Relaxed structures from a DFT study of gaseous GaMe2(tBu); name: (tert-butyl)dimethylgallium

They can include metastable forms and fragments. An ion may have rearranged or come apart. Learned potentials proposed many of the starting structures.

The neutral form of GaMe2(tBu) (6 C, 1 Ga and 15 H atoms, singlet), relaxed in ωB97X-D3(BJ):
22
pbc="F F F"
Ga -1.091 -0.155 -0.036
C -2.169 1.25 -0.907
H -3.169 1.351 -0.458
H -2.315 0.986 -1.969
H -1.671 2.232 -0.884
C -1.951 -1.723 0.795
H -2.959 -1.913 0.396
H -1.344 -2.635 0.683
H -2.057 -1.541 1.88
C 1.58 -1.207 0.495
C 0.885 0.072 0.018
C 1.386 0.455 -1.381
C 1.182 1.22 0.995
H 2.678 -1.069 0.549
H 1.39 -2.055 -0.185
H 1.237 -1.51 1.498
H 2.477 0.647 -1.372
H 1.204 -0.345 -2.119
H 0.896 1.37 -1.755
H 0.848 0.989 2.022
H 2.27 1.422 1.048
H 0.692 2.16 0.688

The cation of GaMe2(tBu) (6 C, 1 Ga and 15 H atoms, charge +1, doublet), relaxed in ωB97X-D3(BJ):
22
pbc="F F F"
Ga -1.114 -0.631 0.349
C -2.493 0.716 0.413
H -3.402 0.281 0.856
H -2.175 1.576 1.021
H -2.727 1.073 -0.601
C -0.619 -2.475 0.624
H -1.465 -3.011 1.08
H -0.373 -2.951 -0.337
H 0.255 -2.554 1.287
C 0.328 1.605 -1.154
C 0.809 0.454 -0.314
C 1.617 -0.6 -1.019
C 1.168 0.753 1.122
H 1.215 2.192 -1.463
H -0.337 2.287 -0.608
H -0.163 1.274 -2.083
H 1.854 -1.46 -0.377
H 2.58 -0.143 -1.32
H 1.137 -0.951 -1.946
H 0.434 1.401 1.626
H 2.123 1.316 1.123
H 1.349 -0.154 1.721

The anion of GaMe2(tBu) (6 C, 1 Ga and 15 H atoms, charge -1, doublet), relaxed in ωB97X-D3(BJ):
22
pbc="F F F"
Ga -1.101 -0.557 -0.523
C -2.131 1.131 -1.02
H -3.19 0.902 -1.232
H -1.712 1.634 -1.909
H -2.107 1.853 -0.18
C -1.899 -1.383 1.161
H -2.948 -1.684 0.998
H -1.342 -2.275 1.496
H -1.888 -0.646 1.989
C 1.68 -1.313 0.21
C 0.874 -0.073 -0.178
C 1.498 0.581 -1.41
C 0.894 0.924 0.986
H 2.739 -1.061 0.448
H 1.689 -2.056 -0.607
H 1.252 -1.811 1.098
H 2.552 0.892 -1.226
H 1.499 -0.109 -2.272
H 0.937 1.481 -1.716
H 0.452 0.49 1.9
H 1.931 1.242 1.24
H 0.321 1.838 0.747
